Relaxed structures from a DFT study of O on N's site at the threading mixed (a+c) dislocation in AlN (P63mc)

They can include metastable forms and reference structures, such as a clean host or a free molecule. Learned potentials proposed many of the starting structures, and made any amorphous part.

The defect in the perfect supercell (Al336N335O, charge +1), relaxed in r2SCAN:
672
Lattice="17.088 -18.8346 0 20.1949 18.8346 0 0 0 9.9566" pbc="T T T"
Al 17.035 -17.01 0.007
Al 1.553 -0.958 0.007
Al 3.16 1.824 0.007
N 17.103 -17.05 1.877
N 15.541 -14.356 1.885
N 18.642 -14.352 1.889
N 21.742 -14.356 1.885
N 10.876 -11.661 1.882
N 13.984 -11.663 1.883
N 17.089 -11.662 1.884
N 20.194 -11.662 1.884
N 23.299 -11.663 1.882
N 9.321 -8.97 1.881
N 12.429 -8.971 1.881
N 15.535 -8.97 1.882
N 18.642 -8.97 1.882
N 21.748 -8.971 1.881
N 24.854 -8.971 1.881
N 7.767 -6.278 1.882
N 10.874 -6.279 1.881
N 13.981 -6.279 1.881
N 17.088 -6.279 1.881
N 20.195 -6.279 1.881
N 23.302 -6.279 1.88
N 26.409 -6.279 1.88
N 29.516 -6.279 1.881
N 6.213 -3.586 1.884
N 9.32 -3.588 1.882
N 12.427 -3.588 1.881
N 15.534 -3.588 1.88
N 18.641 -3.588 1.88
N 21.748 -3.588 1.88
N 24.855 -3.588 1.88
N 27.963 -3.588 1.881
N 31.07 -3.588 1.882
N 1.554 -0.88 1.877
N 4.659 -0.896 1.89
N 7.765 -0.897 1.884
N 10.873 -0.897 1.881
N 13.98 -0.897 1.88
N 17.088 -0.897 1.88
N 20.195 -0.897 1.879
N 23.302 -0.897 1.88
N 26.409 -0.897 1.88
N 29.517 -0.897 1.881
N 32.625 -0.897 1.884
N 35.731 -0.896 1.89
N 3.092 1.785 1.877
N 6.206 1.791 1.885
N 9.317 1.793 1.882
N 12.426 1.793 1.881
N 15.534 1.794 1.88
N 18.641 1.794 1.879
N 21.749 1.794 1.88
N 24.856 1.794 1.88
N 27.964 1.793 1.881
N 31.073 1.793 1.882
N 34.184 1.791 1.885
N 7.763 4.482 1.883
N 10.872 4.483 1.881
N 13.98 4.484 1.88
N 17.088 4.485 1.88
N 20.195 4.485 1.88
N 23.303 4.485 1.88
N 26.41 4.484 1.88
N 29.518 4.484 1.881
N 32.627 4.482 1.883
N 9.319 7.173 1.881
N 12.427 7.174 1.881
N 15.534 7.175 1.88
N 18.642 7.176 1.88
N 21.749 7.176 1.88
N 24.856 7.176 1.881
N 27.963 7.175 1.881
N 10.874 9.865 1.881
N 13.981 9.866 1.881
N 17.089 9.867 1.881
N 20.195 9.868 1.881
N 23.302 9.868 1.881
N 26.409 9.867 1.881
N 15.535 12.557 1.882
N 18.643 12.56 1.882
N 21.749 12.56 1.883
N 24.854 12.56 1.883
N 17.089 15.248 1.884
N 20.197 15.255 1.885
N 23.3 15.255 1.885
Al 13.979 -15.246 2.475
Al 17.089 -15.24 2.482
Al 20.194 -15.24 2.482
Al 12.427 -12.556 2.472
Al 15.534 -12.553 2.474
Al 21.749 -12.553 2.474
Al 18.642 -12.548 2.477
Al 10.874 -9.866 2.471
Al 13.981 -9.865 2.471
Al 17.088 -9.862 2.472
Al 20.196 -9.862 2.472
Al 23.302 -9.864 2.471
Al 26.409 -9.866 2.47
Al 9.322 -7.176 2.471
Al 12.429 -7.175 2.47
Al 15.535 -7.174 2.47
Al 18.642 -7.173 2.47
Al 21.749 -7.173 2.47
Al 24.855 -7.175 2.47
Al 27.961 -7.176 2.47
Al 4.663 -4.487 2.474
Al 7.771 -4.487 2.472
Al 10.877 -4.486 2.471
Al 13.982 -4.484 2.47
Al 17.089 -4.483 2.47
Al 20.195 -4.483 2.469
Al 23.302 -4.484 2.469
Al 26.408 -4.485 2.47
Al 29.513 -4.486 2.47
Al 3.114 -1.797 2.482
Al 6.221 -1.798 2.477
Al 9.325 -1.795 2.472
Al 12.43 -1.794 2.47
Al 15.536 -1.794 2.469
Al 18.642 -1.793 2.469
Al 21.748 -1.793 2.469
Al 24.854 -1.794 2.469
Al 27.96 -1.795 2.47
Al 31.065 -1.796 2.472
Al 34.169 -1.798 2.477
Al 1.554 0.897 2.506
Al 4.666 0.892 2.482
Al 7.771 0.895 2.474
Al 10.876 0.896 2.471
Al 13.982 0.897 2.47
Al 17.089 0.897 2.469
Al 20.195 0.897 2.469
Al 23.301 0.897 2.469
Al 26.408 0.896 2.47
Al 29.514 0.896 2.471
Al 32.619 0.895 2.474
Al 35.724 0.892 2.482
Al 6.217 3.589 2.475
Al 9.323 3.588 2.472
Al 12.429 3.587 2.47
Al 15.535 3.587 2.469
Al 18.642 3.587 2.469
Al 21.748 3.587 2.469
Al 24.855 3.587 2.469
Al 27.961 3.587 2.47
Al 31.067 3.588 2.472
Al 7.768 6.279 2.472
Al 10.875 6.278 2.47
Al 13.982 6.278 2.47
Al 17.088 6.277 2.469
Al 20.195 6.277 2.469
Al 23.302 6.277 2.47
Al 26.408 6.278 2.47
Al 29.515 6.278 2.471
Al 12.427 8.968 2.47
Al 15.534 8.968 2.47
Al 18.641 8.967 2.47
Al 21.748 8.967 2.47
Al 24.855 8.968 2.47
Al 27.962 8.968 2.47
Al 13.98 11.658 2.47
Al 17.087 11.658 2.471
Al 20.194 11.657 2.472
Al 23.302 11.657 2.472
Al 26.41 11.658 2.471
Al 15.531 14.347 2.472
Al 18.639 14.348 2.474
Al 21.748 14.347 2.475
Al 20.188 17.038 2.482
N 17.089 -15.253 4.38
N 20.194 -15.253 4.38
N 13.984 -15.249 4.375
N 12.429 -12.558 4.372
N 15.536 -12.56 4.373
N 18.642 -12.559 4.375
N 21.747 -12.56 4.373
N 10.875 -9.867 4.37
N 13.982 -9.868 4.371
N 17.088 -9.868 4.372
N 20.195 -9.868 4.371
N 23.301 -9.868 4.371
N 26.408 -9.867 4.37
N 9.321 -7.175 4.37
N 12.428 -7.176 4.37
N 15.535 -7.176 4.37
N 18.641 -7.176 4.37
N 21.748 -7.176 4.37
N 24.855 -7.176 4.37
N 27.962 -7.176 4.37
N 4.659 -4.482 4.373
N 7.767 -4.484 4.372
N 10.874 -4.485 4.37
N 13.981 -4.485 4.37
N 17.088 -4.485 4.369
N 20.195 -4.485 4.369
N 23.302 -4.485 4.369
N 26.409 -4.485 4.369
N 29.516 -4.485 4.37
N 3.103 -1.79 4.38
N 6.212 -1.793 4.375
N 9.32 -1.794 4.372
N 12.427 -1.794 4.37
N 15.534 -1.794 4.369
N 18.641 -1.794 4.369
N 21.749 -1.794 4.369
N 24.856 -1.794 4.369
N 27.963 -1.794 4.37
N 31.07 -1.794 4.372
N 34.178 -1.793 4.375
N 1.553 0.897 4.399
N 4.655 0.898 4.38
N 7.764 0.896 4.373
N 10.872 0.896 4.371
N 13.98 0.897 4.369
N 17.088 0.897 4.369
N 20.195 0.897 4.369
N 23.302 0.897 4.369
N 26.41 0.897 4.369
N 29.518 0.896 4.371
N 32.626 0.897 4.373
N 35.735 0.899 4.38
N 6.211 3.586 4.374
N 9.319 3.587 4.371
N 12.426 3.587 4.37
N 15.534 3.588 4.369
N 18.641 3.588 4.369
N 21.749 3.588 4.369
N 24.856 3.588 4.369
N 27.964 3.587 4.37
N 31.071 3.587 4.372
N 7.766 6.276 4.371
N 10.873 6.277 4.37
N 13.981 6.278 4.369
N 17.088 6.279 4.369
N 20.195 6.279 4.369
N 23.302 6.279 4.369
N 26.41 6.278 4.37
N 29.517 6.278 4.37
N 12.427 8.968 4.37
N 15.535 8.969 4.37
N 18.642 8.97 4.37
N 21.749 8.97 4.37
N 24.856 8.97 4.37
N 27.963 8.969 4.37
N 13.981 11.659 4.37
N 17.089 11.661 4.371
N 20.195 11.661 4.372
N 23.302 11.661 4.372
N 26.408 11.661 4.371
N 15.535 14.351 4.372
N 18.643 14.353 4.373
N 21.749 14.353 4.375
N 20.199 17.044 4.38
Al 17.08 -17.037 4.971
Al 15.53 -14.346 4.964
Al 18.642 -14.344 4.965
Al 21.753 -14.346 4.964
Al 10.873 -11.659 4.96
Al 13.979 -11.658 4.961
Al 17.087 -11.655 4.962
Al 20.196 -11.655 4.962
Al 23.304 -11.657 4.961
Al 9.321 -8.97 4.96
Al 12.428 -8.968 4.96
Al 15.534 -8.967 4.96
Al 18.642 -8.966 4.96
Al 21.749 -8.967 4.96
Al 24.856 -8.968 4.959
Al 7.769 -6.28 4.96
Al 10.875 -6.279 4.96
Al 13.982 -6.278 4.959
Al 17.088 -6.277 4.959
Al 20.195 -6.277 4.959
Al 23.302 -6.277 4.959
Al 26.408 -6.278 4.959
Al 29.515 -6.279 4.959
Al 6.217 -3.591 4.963
Al 9.323 -3.589 4.96
Al 12.429 -3.588 4.959
Al 15.535 -3.587 4.959
Al 18.642 -3.587 4.958
Al 21.748 -3.587 4.958
Al 24.855 -3.587 4.958
Al 27.961 -3.588 4.959
Al 31.066 -3.589 4.96
Al 1.553 -0.907 4.971
Al 4.666 -0.9 4.965
Al 7.772 -0.898 4.962
Al 10.877 -0.897 4.96
Al 13.983 -0.897 4.959
Al 17.089 -0.896 4.958
Al 20.195 -0.897 4.958
Al 23.301 -0.897 4.958
Al 26.407 -0.897 4.959
Al 29.513 -0.898 4.96
Al 32.618 -0.898 4.962
Al 35.724 -0.9 4.965
Al 3.115 1.798 4.971
Al 6.22 1.796 4.964
Al 9.324 1.794 4.961
Al 12.429 1.794 4.959
Al 15.535 1.794 4.958
Al 18.642 1.794 4.958
Al 21.748 1.794 4.958
Al 24.855 1.794 4.958
Al 27.961 1.794 4.959
Al 31.066 1.794 4.961
Al 34.17 1.795 4.964
Al 7.771 4.486 4.962
Al 10.876 4.485 4.96
Al 13.982 4.484 4.959
Al 17.088 4.484 4.958
Al 20.195 4.484 4.958
Al 23.302 4.484 4.958
Al 26.408 4.484 4.959
Al 29.514 4.484 4.96
Al 32.619 4.486 4.962
Al 9.322 7.176 4.96
Al 12.428 7.175 4.959
Al 15.535 7.174 4.959
Al 18.642 7.174 4.959
Al 21.748 7.174 4.959
Al 24.855 7.174 4.959
Al 27.962 7.175 4.959
Al 10.874 9.865 4.959
Al 13.981 9.864 4.959
Al 17.088 9.864 4.959
Al 20.195 9.863 4.96
Al 23.302 9.863 4.96
Al 26.409 9.864 4.96
Al 15.533 12.554 4.96
Al 18.64 12.553 4.961
Al 21.748 12.552 4.962
Al 24.856 12.553 4.961
Al 17.085 15.243 4.962
Al 20.194 15.24 4.964
Al 23.303 15.24 4.964
N 17.093 -17.044 6.888
N 15.538 -14.353 6.865
N 18.642 -14.352 6.865
N 21.745 -14.353 6.865
N 10.876 -11.661 6.86
N 13.983 -11.662 6.861
N 17.088 -11.661 6.862
N 20.195 -11.661 6.862
N 23.3 -11.662 6.861
N 9.321 -8.97 6.86
N 12.428 -8.97 6.86
N 15.535 -8.97 6.86
N 18.642 -8.97 6.86
N 21.748 -8.97 6.86
N 24.855 -8.97 6.859
N 7.767 -6.278 6.86
N 10.874 -6.279 6.86
N 13.981 -6.279 6.859
N 17.088 -6.279 6.859
N 20.195 -6.279 6.859
N 23.302 -6.279 6.859
N 26.409 -6.279 6.859
N 29.516 -6.279 6.859
N 6.213 -3.587 6.862
N 9.32 -3.588 6.86
N 12.427 -3.588 6.859
N 15.534 -3.588 6.859
N 18.641 -3.588 6.858
N 21.748 -3.588 6.858
N 24.855 -3.588 6.858
N 27.962 -3.588 6.859
N 31.07 -3.588 6.86
N 1.554 -0.892 6.887
N 4.66 -0.897 6.865
N 7.766 -0.897 6.862
N 10.873 -0.897 6.86
N 13.981 -0.897 6.859
N 17.088 -0.897 6.858
N 20.195 -0.897 6.858
N 23.302 -0.897 6.858
N 26.409 -0.897 6.859
N 29.517 -0.897 6.86
N 32.624 -0.897 6.862
N 35.73 -0.897 6.865
N 3.102 1.791 6.887
N 6.21 1.792 6.865
N 9.318 1.793 6.861
N 12.426 1.793 6.859
N 15.534 1.794 6.858
N 18.641 1.794 6.858
N 21.749 1.794 6.858
N 24.856 1.794 6.858
N 27.964 1.794 6.859
N 31.071 1.793 6.861
N 34.18 1.792 6.865
N 7.765 4.482 6.862
N 10.872 4.484 6.86
N 13.98 4.484 6.859
N 17.088 4.485 6.858
N 20.195 4.485 6.858
N 23.302 4.485 6.858
N 26.41 4.484 6.859
N 29.517 4.484 6.86
N 32.625 4.483 6.862
N 9.319 7.173 6.86
N 12.427 7.174 6.859
N 15.534 7.175 6.859
N 18.642 7.176 6.859
N 21.749 7.176 6.859
N 24.856 7.176 6.859
N 27.963 7.175 6.859
N 10.874 9.865 6.859
N 13.981 9.865 6.859
N 17.088 9.867 6.859
N 20.195 9.867 6.86
N 23.302 9.867 6.86
N 26.409 9.866 6.86
N 15.535 12.557 6.86
N 18.642 12.558 6.861
N 21.749 12.559 6.862
N 24.855 12.558 6.861
N 17.089 15.248 6.862
N 20.196 15.251 6.865
N 23.301 15.251 6.865
Al 12.426 -12.555 7.45
Al 10.874 -9.866 7.449
Al 13.981 -9.864 7.449
Al 17.088 -9.862 7.45
Al 20.196 -9.862 7.449
Al 23.303 -9.864 7.449
Al 26.409 -9.866 7.448
Al 9.322 -7.176 7.449
Al 12.429 -7.175 7.449
Al 15.535 -7.173 7.449
Al 18.642 -7.173 7.448
Al 21.749 -7.173 7.448
Al 24.855 -7.175 7.448
Al 27.961 -7.176 7.448
Al 7.771 -4.487 7.45
Al 10.877 -4.486 7.449
Al 13.982 -4.484 7.448
Al 17.089 -4.483 7.448
Al 20.195 -4.483 7.448
Al 23.302 -4.484 7.448
Al 26.407 -4.485 7.448
Al 29.513 -4.486 7.449
Al 9.325 -1.796 7.45
Al 12.43 -1.794 7.448
Al 15.536 -1.793 7.448
Al 18.642 -1.793 7.447
Al 21.748 -1.793 7.447
Al 24.854 -1.794 7.447
Al 27.96 -1.795 7.448
Al 31.065 -1.796 7.45
Al 1.554 0.897 7.376
Al 10.877 0.896 7.449
Al 13.983 0.897 7.448
Al 17.089 0.897 7.447
Al 20.195 0.897 7.447
Al 23.301 0.897 7.447
Al 26.407 0.896 7.448
Al 29.513 0.896 7.449
Al 9.323 3.588 7.45
Al 12.429 3.587 7.448
Al 15.535 3.587 7.448
Al 18.642 3.587 7.447
Al 21.748 3.587 7.447
Al 24.855 3.587 7.448
Al 27.961 3.587 7.448
Al 31.067 3.588 7.45
Al 7.769 6.279 7.45
Al 10.875 6.278 7.449
Al 13.982 6.278 7.448
Al 17.088 6.277 7.448
Al 20.195 6.277 7.448
Al 23.302 6.277 7.448
Al 26.408 6.277 7.448
Al 29.515 6.278 7.449
Al 12.427 8.968 7.448
Al 15.534 8.968 7.448
Al 18.641 8.967 7.448
Al 21.748 8.967 7.449
Al 24.856 8.967 7.449
Al 27.963 8.968 7.449
Al 13.98 11.658 7.448
Al 17.086 11.657 7.449
Al 20.194 11.657 7.45
Al 23.302 11.657 7.45
Al 26.41 11.657 7.449
Al 15.531 14.347 7.45
Al 13.978 -15.245 7.452
Al 17.087 -15.234 7.451
Al 20.196 -15.234 7.451
Al 15.533 -12.552 7.45
Al 21.75 -12.551 7.45
Al 18.642 -12.548 7.451
Al 4.664 -4.489 7.451
Al 3.118 -1.801 7.451
Al 6.221 -1.798 7.451
Al 34.168 -1.799 7.451
Al 4.672 0.891 7.451
Al 7.773 0.895 7.45
Al 32.617 0.895 7.45
Al 35.718 0.891 7.451
Al 6.218 3.589 7.452
Al 18.637 14.346 7.451
Al 21.748 14.345 7.452
Al 20.184 17.033 7.451
N 10.876 -9.867 9.349
N 13.983 -9.868 9.349
N 17.089 -9.867 9.35
N 20.194 -9.867 9.35
N 23.3 -9.869 9.349
N 26.407 -9.867 9.348
N 9.321 -7.176 9.349
N 12.428 -7.176 9.348
N 15.535 -7.176 9.348
N 18.642 -7.176 9.348
N 21.748 -7.176 9.348
N 24.855 -7.177 9.348
N 27.962 -7.176 9.348
N 7.767 -4.484 9.35
N 10.874 -4.485 9.349
N 13.981 -4.485 9.348
N 17.088 -4.485 9.348
N 20.195 -4.485 9.347
N 23.302 -4.485 9.347
N 26.409 -4.485 9.348
N 29.516 -4.485 9.348
N 9.32 -1.794 9.35
N 12.427 -1.794 9.348
N 15.534 -1.794 9.348
N 18.641 -1.794 9.347
N 21.749 -1.794 9.347
N 24.856 -1.794 9.347
N 27.963 -1.794 9.348
N 31.07 -1.794 9.35
O 1.553 0.896 9.347
N 10.871 0.896 9.349
N 13.98 0.897 9.348
N 17.088 0.897 9.347
N 20.195 0.897 9.347
N 23.302 0.897 9.347
N 26.41 0.897 9.348
N 29.519 0.896 9.349
N 9.317 3.586 9.35
N 12.426 3.587 9.348
N 15.534 3.588 9.347
N 18.642 3.588 9.347
N 21.749 3.588 9.347
N 24.856 3.588 9.348
N 27.964 3.587 9.348
N 31.073 3.586 9.35
N 7.764 6.275 9.35
N 10.872 6.277 9.348
N 13.98 6.278 9.348
N 17.088 6.279 9.348
N 20.195 6.279 9.348
N 23.302 6.279 9.348
N 26.41 6.279 9.348
N 29.517 6.277 9.349
N 12.427 8.968 9.348
N 15.535 8.97 9.348
N 18.642 8.97 9.348
N 21.749 8.971 9.348
N 24.855 8.97 9.348
N 27.963 8.969 9.349
N 13.981 11.659 9.348
N 17.089 11.662 9.349
N 20.196 11.663 9.35
N 23.302 11.663 9.35
N 26.408 11.661 9.349
N 15.535 14.351 9.35
N 13.988 -15.252 9.353
N 17.101 -15.26 9.354
N 20.182 -15.26 9.354
N 12.431 -12.559 9.35
N 15.539 -12.561 9.351
N 18.642 -12.56 9.352
N 21.744 -12.561 9.351
N 4.659 -4.479 9.351
N 3.103 -1.777 9.354
N 6.212 -1.793 9.352
N 34.178 -1.793 9.352
N 4.643 0.891 9.354
N 7.761 0.895 9.351
N 32.629 0.895 9.351
N 35.746 0.891 9.354
N 6.207 3.583 9.353
N 18.643 14.356 9.351
N 21.749 14.358 9.353
N 20.199 17.058 9.354
Al 15.53 -14.344 9.943
Al 21.753 -14.344 9.943
Al 10.874 -11.66 9.938
Al 13.98 -11.658 9.939
Al 17.088 -11.654 9.941
Al 20.196 -11.654 9.941
Al 23.303 -11.658 9.939
Al 9.321 -8.97 9.938
Al 12.428 -8.969 9.938
Al 15.534 -8.967 9.938
Al 18.642 -8.966 9.939
Al 21.749 -8.966 9.938
Al 24.856 -8.969 9.938
Al 7.769 -6.28 9.939
Al 10.876 -6.279 9.938
Al 13.982 -6.278 9.938
Al 17.088 -6.277 9.937
Al 20.195 -6.277 9.937
Al 23.302 -6.277 9.937
Al 26.408 -6.279 9.937
Al 29.514 -6.28 9.937
Al 6.219 -3.591 9.941
Al 9.324 -3.589 9.939
Al 12.429 -3.588 9.938
Al 15.535 -3.587 9.937
Al 18.642 -3.587 9.937
Al 21.748 -3.587 9.936
Al 24.855 -3.588 9.937
Al 27.96 -3.588 9.937
Al 31.066 -3.59 9.939
Al 7.773 -0.9 9.941
Al 10.877 -0.898 9.938
Al 13.983 -0.897 9.937
Al 17.089 -0.896 9.936
Al 20.195 -0.897 9.936
Al 23.301 -0.897 9.936
Al 26.407 -0.897 9.937
Al 29.513 -0.898 9.938
Al 32.617 -0.9 9.941
Al 6.222 1.794 9.943
Al 9.323 1.794 9.939
Al 12.429 1.794 9.937
Al 15.535 1.794 9.937
Al 18.642 1.794 9.936
Al 21.748 1.794 9.936
Al 24.855 1.794 9.937
Al 27.961 1.793 9.937
Al 31.067 1.793 9.939
Al 34.168 1.794 9.943
Al 7.769 4.485 9.94
Al 10.875 4.484 9.938
Al 13.982 4.484 9.937
Al 17.088 4.484 9.936
Al 20.195 4.484 9.936
Al 23.302 4.484 9.937
Al 26.408 4.484 9.937
Al 29.515 4.484 9.938
Al 32.621 4.485 9.94
Al 9.322 7.175 9.938
Al 12.428 7.175 9.937
Al 15.535 7.174 9.937
Al 18.642 7.174 9.937
Al 21.748 7.174 9.937
Al 24.855 7.174 9.937
Al 27.962 7.174 9.938
Al 10.874 9.865 9.937
Al 13.981 9.864 9.937
Al 17.088 9.864 9.938
Al 20.195 9.864 9.938
Al 23.302 9.864 9.938
Al 26.409 9.864 9.938
Al 15.533 12.554 9.938
Al 18.64 12.554 9.939
Al 21.748 12.553 9.94
Al 24.856 12.554 9.939
Al 17.083 15.243 9.941
Al 20.192 15.239 9.943
Al 23.305 15.239 9.943
Al 18.641 -14.337 9.951
Al 4.672 -0.904 9.951
Al 35.718 -0.904 9.951
